Relaxed structures: Fm-3m Ca(111) on I4/m Nb5Se4(100)

5 cells of Ca(111) on 2 of Nb5Se4(100), with [1-21] along [001]; the film is strained by +1.2% and +0.9% in the plane and −0.2% along its normal. The learned potential PET-MAD placed the film on the substrate, for up to three pairs of terminations. DFT then relaxed up to 6 Å on each side of the interface, with the rest of the substrate held and the rest of the film rigid, and the same atoms of each slab alone.

The interface (Ca20Nb30Se24), relaxed in r2SCAN+rVV10:
74
Lattice="-6.8886 0 0 -3.4443 -9.9042 0 0 0 40.32" pbc="T T F"
Se -6.883 -9.206 6.702
Se -3.438 -9.206 6.702
Nb -5.165 -0.872 8.091
Nb -1.721 -0.872 8.091
Nb -8.605 -8.299 8.58
Nb -5.161 -8.299 8.58
Se -6.887 -2.603 9.329
Se -3.442 -2.603 9.329
Nb -6.883 -0.011 10.12
Nb -3.438 -0.011 10.12
Se -6.887 -7.181 10.379
Se -3.443 -7.181 10.379
Nb -5.163 -1.932 11.288
Nb -1.719 -1.932 11.288
Nb -8.607 -8.567 11.887
Nb -5.163 -8.567 11.887
Se -5.167 -4.401 12.1
Se -1.723 -4.401 12.1
Se -6.887 -0.521 12.825
Se -3.443 -0.521 12.825
Nb -6.887 -6.221 12.928
Nb -3.443 -6.221 12.928
Nb -6.889 -3.018 13.638
Nb -3.444 -3.018 13.638
Se -8.611 -7.744 14.315
Se -5.166 -7.744 14.315
Nb -5.166 -4.952 14.891
Nb -1.722 -4.952 14.891
Se -5.166 -2.161 15.467
Se -1.722 -2.161 15.467
Nb -6.889 -6.886 16.144
Nb -3.444 -6.886 16.144
Nb -6.886 -3.689 16.828
Nb -3.446 -3.669 16.871
Se -6.887 -9.409 17.019
Se -3.442 -9.3 17.111
Se -8.632 -5.527 17.637
Se -5.148 -5.528 17.638
Nb -5.261 -1.298 17.952
Nb -1.625 -1.3 17.955
Nb -8.444 -7.934 18.592
Nb -5.333 -7.933 18.588
Se -6.886 -2.994 19.298
Se -3.442 -2.86 19.459
Nb -3.444 -9.709 19.821
Nb -3.444 -0.112 19.753
Se -6.888 -6.642 20.296
Se -3.442 -6.976 20.545
Nb -5.434 -1.732 21.017
Nb -1.447 -1.73 21.017
Nb -8.297 -8.54 21.487
Nb -5.478 -8.538 21.484
Se -3.444 -9.891 22.603
Se -3.442 -0.718 22.556
Ca -6.88 -5.147 22.683
Ca -3.451 -7.168 23.787
Ca -3.414 -3.292 23.763
Ca -6.865 -8.612 24.544
Ca -6.835 -1.965 24.491
Ca -8.612 -5.267 26.901
Ca -5.252 -3.38 27.448
Ca -2.069 -1.284 27.441
Ca -8.977 -9.299 27.457
Ca -5.251 -7.192 27.487
Ca -4.24 -9.249 30.582
Ca -7.684 -7.269 30.582
Ca -4.24 -5.288 30.582
Ca -7.684 -3.307 30.582
Ca -4.24 -1.326 30.582
Ca -6.529 -9.247 33.712
Ca -3.085 -7.266 33.712
Ca -6.529 -5.285 33.712
Ca -3.085 -3.304 33.712
Ca -6.529 -1.324 33.712

The strained slab of Fm-3m Ca(111) alone (Ca20), relaxed in r2SCAN+rVV10:
20
Lattice="-6.8886 0 0 -3.4443 -9.9042 0 0 0 23.04" pbc="T T F"
Ca -6.514 -9.243 6.81
Ca -3.07 -7.262 6.809
Ca -6.512 -5.281 6.811
Ca -3.068 -3.302 6.808
Ca -6.512 -1.32 6.81
Ca -8.796 -9.247 9.921
Ca -5.351 -7.268 9.919
Ca -1.909 -5.286 9.918
Ca -5.352 -3.304 9.92
Ca -1.908 -1.326 9.919
Ca -4.191 -9.253 13.103
Ca -7.636 -7.272 13.103
Ca -4.191 -5.291 13.103
Ca -7.636 -3.31 13.103
Ca -4.191 -1.33 13.103
Ca -6.481 -9.251 16.232
Ca -3.037 -7.27 16.232
Ca -6.481 -5.289 16.232
Ca -3.037 -3.308 16.232
Ca -6.481 -1.327 16.232
